Relaxed surfaces of F4Na4CdO (P4/mmm)

Miller indices refer to the conventional cell with roughly a = 3.2 Å, c = 23.5 Å. A slab's termination, or an adsorbate's site, needn't be the most stable one. Unless it was free, the lattice is the bulk crystal's, which may come from another functional.

A (001) slab (2 Cd, 8 F, 8 Na and 2 O atoms), relaxed in r2SCAN with the first 12 atoms held:
20
Lattice="3.2346 0 0 0 3.2346 0 0 0 35.9676" pbc="T T F"
F 0 0 12.32
Na 1.617 1.617 12.276
Na 0 0 14.61
F 1.617 1.617 14.601
F 0 0 16.907
Na 1.617 1.617 16.905
Na 0 0 19.207
F 1.617 1.617 19.207
F 0 0 21.507
Na 1.617 1.617 21.509
Na 0 0 23.804
F 1.617 1.617 23.813
F 0 0 7.402
Na 1.617 1.617 7.472
Cd 0 0 9.858
O 1.617 1.617 9.863
F 0 0 26.1
Na 1.617 1.617 26.131
O 1.617 1.617 28.522
Cd 0 0 28.561

A (110) slab (10 Cd, 40 F, 40 Na and 10 O atoms), relaxed in r2SCAN:
100
Lattice="4.5744 0 0 0 23.594 0 0 0 23.9687" pbc="T T F"
Na 2.287 0 7.343
F 0 0 7.362
F 0 4.826 7.365
Na 2.287 4.817 7.368
Na 0 7.173 7.395
F 2.287 7.161 7.373
F 0 9.483 7.38
Na 2.287 9.483 7.393
Na 0 11.797 7.397
F 2.287 11.797 7.379
F 0 14.111 7.38
Na 2.287 14.111 7.393
Na 0 16.421 7.395
F 2.287 16.433 7.373
F 0 18.768 7.365
Na 2.287 18.777 7.368
Cd 0 2.433 7.494
O 2.287 2.424 7.455
Cd 0 21.161 7.494
O 2.287 21.17 7.455
Na 0 0 9.7
F 2.287 0 9.689
O 0 2.444 9.731
Cd 2.287 2.447 9.713
Na 0 4.869 9.692
F 2.287 4.923 9.68
F 0 7.186 9.676
Na 2.287 7.197 9.677
Na 0 9.493 9.679
F 2.287 9.494 9.681
F 0 11.797 9.683
Na 2.287 11.797 9.679
Na 0 14.101 9.679
F 2.287 14.1 9.681
F 0 16.408 9.676
Na 2.287 16.397 9.677
Na 0 18.725 9.692
F 2.287 18.671 9.68
O 0 21.15 9.731
Cd 2.287 21.147 9.713
F 0 0 11.984
Na 2.287 0 11.984
Cd 0 2.457 11.984
O 2.287 2.454 11.984
F 0 4.924 11.984
Na 2.287 4.875 11.984
Na 0 7.205 11.984
F 2.287 7.197 11.984
F 0 9.498 11.984
Na 2.287 9.496 11.984
Na 0 11.797 11.984
F 2.287 11.797 11.984
F 0 14.096 11.984
Na 2.287 14.098 11.984
Na 0 16.389 11.984
F 2.287 16.397 11.984
F 0 18.67 11.984
Na 2.287 18.719 11.984
Cd 0 21.137 11.984
O 2.287 21.14 11.984
O 0 2.444 14.238
O 0 21.15 14.238
Na 0 0 14.269
F 2.287 0 14.28
Cd 2.287 2.447 14.256
Na 0 4.869 14.277
F 2.287 4.923 14.289
F 0 7.186 14.292
Na 2.287 7.197 14.292
Na 0 9.493 14.29
F 2.287 9.494 14.287
F 0 11.797 14.286
Na 2.287 11.797 14.289
Na 0 14.101 14.29
F 2.287 14.1 14.287
F 0 16.408 14.292
Na 2.287 16.397 14.292
Na 0 18.725 14.277
F 2.287 18.671 14.289
Cd 2.287 21.147 14.256
Cd 0 2.433 16.474
O 2.287 2.424 16.514
Cd 0 21.161 16.474
O 2.287 21.17 16.514
F 0 0 16.607
Na 2.287 0 16.626
F 0 4.826 16.603
Na 2.287 4.817 16.601
Na 0 7.173 16.573
F 2.287 7.161 16.596
F 0 9.483 16.589
Na 2.287 9.483 16.575
Na 0 11.797 16.572
F 2.287 11.797 16.59
F 0 14.111 16.589
Na 2.287 14.111 16.575
Na 0 16.421 16.573
F 2.287 16.433 16.596
F 0 18.768 16.603
Na 2.287 18.777 16.601

A (001) slab (2 Cd, 8 F, 8 Na and 2 O atoms), relaxed in r2SCAN with the first 12 atoms held:
20
Lattice="3.2346 0 0 0 3.2346 0 0 0 36.1334" pbc="T T F"
Na 0 0 12.016
F 1.617 1.617 12.016
F 0 0 14.316
Na 1.617 1.617 14.318
Na 0 0 16.613
F 1.617 1.617 16.623
F 0 0 18.903
Na 1.617 1.617 18.947
Cd 0 0 21.361
O 1.617 1.617 21.367
F 0 0 23.813
Na 1.617 1.617 23.813
Na 0 0 7.429
F 1.617 1.617 7.411
F 0 0 9.717
Na 1.617 1.617 9.714
Cd 0 0 26.269
O 1.617 1.617 26.257
F 0 0 28.723
Na 1.617 1.617 28.653

A (111) slab (10 Cd, 40 F, 40 Na and 10 O atoms), relaxed in r2SCAN with the first 36 atoms held:
100
Lattice="4.5744 0 0 2.2872 23.7046 0 0 0 25.9825" pbc="T T F"
O 2.287 20.608 11.033
Cd 4.574 20.601 11.033
Na 2.287 23.043 11.269
F 4.574 23.043 11.269
Cd 2.287 1.779 11.506
O 4.574 1.773 11.505
F 2.287 4.225 11.743
Na 4.574 4.181 11.739
Na 2.287 6.504 11.964
F 4.574 6.495 11.963
F 2.287 8.791 12.186
Na 4.574 8.789 12.185
Na 2.287 11.08 12.407
F 4.574 11.08 12.407
F 2.287 13.369 12.629
Na 4.574 13.371 12.63
Na 2.287 15.656 12.851
F 4.574 15.665 12.852
F 2.287 17.935 13.072
Na 4.574 17.979 13.076
Cd 2.287 20.381 13.309
O 4.574 20.387 13.31
F 2.287 22.822 13.546
Na 4.574 22.822 13.546
O 2.287 1.552 13.782
Cd 4.574 1.558 13.782
Na 2.287 3.96 14.015
F 4.574 4.005 14.019
F 2.287 6.274 14.24
Na 4.574 6.284 14.24
Na 2.287 8.568 14.462
F 4.574 8.57 14.462
F 2.287 10.859 14.684
Na 4.574 10.859 14.684
F 4.574 13.149 14.906
Na 2.287 13.15 14.906
Na 2.287 7.203 7.365
F 4.574 7.183 7.352
F 2.287 9.395 7.635
Na 4.574 9.384 7.645
Na 2.287 11.635 7.866
F 4.574 11.635 7.851
F 2.287 13.899 8.065
Na 4.574 13.897 8.077
Na 2.287 16.169 8.292
F 4.574 16.182 8.274
F 2.287 18.478 8.472
Na 4.574 18.494 8.477
Cd 2.287 20.842 8.816
O 4.574 20.854 8.784
F 2.287 23.262 8.929
Na 4.574 23.263 8.921
O 2.287 1.947 9.25
Cd 4.574 1.952 9.284
Na 2.287 4.3 9.445
F 4.574 4.323 9.438
F 2.287 6.648 9.574
Na 4.574 6.665 9.568
Na 2.287 9.027 9.903
F 4.574 9.02 9.909
F 2.287 11.332 10.134
Na 4.574 11.331 10.128
Na 2.287 13.626 10.347
F 4.574 13.624 10.35
F 2.287 15.916 10.563
Na 4.574 15.904 10.562
Na 2.287 18.213 10.788
F 4.574 18.16 10.777
F 2.287 15.438 15.142
Na 4.574 15.425 15.14
Na 2.287 17.733 15.35
F 4.574 17.679 15.357
O 2.287 20.14 15.548
Cd 4.574 20.133 15.566
Na 2.287 22.556 15.807
F 4.574 22.558 15.816
Cd 2.287 1.294 16.032
O 4.574 1.312 16.014
Na 4.574 3.78 16.413
F 2.287 3.836 16.451
Na 2.287 6.126 16.497
F 4.574 6.11 16.516
Na 4.574 8.379 16.74
F 2.287 8.383 16.754
Na 2.287 10.659 16.96
F 4.574 10.658 16.977
F 2.287 12.94 17.198
Na 4.574 12.94 17.187
Na 2.287 15.219 17.413
F 4.574 15.23 17.436
F 2.287 17.523 17.672
Na 4.574 17.536 17.671
Cd 2.287 19.895 17.772
O 4.574 19.903 17.813
F 2.287 22.265 18.14
Cd 4.574 0.946 18.224
Na 4.574 22.264 18.154
O 2.287 0.916 18.254
Na 2.287 3.159 18.656
F 4.574 3.195 18.685

A (112) slab (10 Cd, 40 F, 40 Na and 10 O atoms), relaxed in r2SCAN:
100
Lattice="4.5744 0 0 0 24.0334 0 0 0 25.6706" pbc="T T F"
F 0 18.726 7.286
Na 2.287 18.76 7.318
F 0 6.849 7.397
Na 2.287 6.867 7.413
Na 0 9.009 7.904
F 2.287 9.02 7.894
O 2.287 20.953 7.94
Cd 0 20.919 7.968
F 0 11.213 8.349
F 0 23.273 8.317
Na 2.287 23.278 8.305
Na 2.287 11.211 8.365
Na 0 13.417 8.812
F 2.287 13.415 8.799
Cd 0 1.537 8.947
O 2.287 1.531 8.905
F 0 15.628 9.231
Na 2.287 3.83 9.291
F 0 3.851 9.283
Na 2.287 15.61 9.25
F 2.287 17.875 9.446
Na 0 17.929 9.489
F 2.287 6.135 9.564
Na 0 6.153 9.563
F 0 8.453 10.122
Na 2.287 8.461 10.12
O 0 20.347 10.131
Cd 2.287 20.37 10.115
Na 0 10.72 10.592
F 2.287 10.72 10.597
Na 0 22.764 10.62
F 2.287 22.764 10.606
O 0 1.104 11.145
Cd 2.287 1.113 11.126
F 0 12.968 11.06
Na 2.287 12.97 11.057
Na 0 15.217 11.483
F 2.287 15.226 11.492
Na 0 3.483 11.575
F 2.287 3.534 11.572
F 0 17.466 11.814
Na 2.287 17.517 11.818
F 0 5.76 11.894
Na 2.287 5.771 11.906
Cd 0 19.868 12.318
O 2.287 19.873 12.316
Na 0 8.013 12.359
F 2.287 8.013 12.357
F 0 10.275 12.835
Na 2.287 10.275 12.835
F 0 22.292 12.835
Na 2.287 22.292 12.835
Na 0 12.538 13.312
F 2.287 12.538 13.313
Cd 0 0.683 13.353
O 2.287 0.678 13.355
F 0 14.79 13.777
Na 2.287 14.78 13.765
Na 2.287 3.034 13.852
F 0 3.085 13.856
F 2.287 17.017 14.099
Na 0 17.067 14.095
Na 0 5.334 14.187
F 2.287 5.324 14.179
O 0 19.447 14.526
Cd 2.287 19.437 14.544
F 0 7.583 14.61
Na 2.287 7.581 14.614
Na 0 9.831 15.079
F 2.287 9.831 15.073
Na 0 21.821 15.05
F 2.287 21.82 15.065
O 0 0.204 15.54
F 0 12.098 15.549
Cd 2.287 0.181 15.556
Na 2.287 12.09 15.551
Na 0 14.398 16.108
F 2.287 14.416 16.106
Na 0 2.622 16.182
F 2.287 2.676 16.224
F 0 4.923 16.44
Na 2.287 4.941 16.42
F 0 16.7 16.388
Na 2.287 16.721 16.379
Cd 0 19.014 16.724
O 2.287 19.02 16.765
Na 0 7.134 16.858
F 2.287 7.136 16.872
F 0 9.338 17.322
Na 2.287 9.339 17.305
F 0 21.311 17.354
Na 2.287 21.306 17.366
O 2.287 23.631 17.73
Cd 0 23.665 17.703
Na 0 11.541 17.766
F 2.287 11.531 17.777
F 0 13.702 18.273
Na 2.287 13.683 18.257
F 0 1.825 18.385
Na 2.287 1.791 18.352
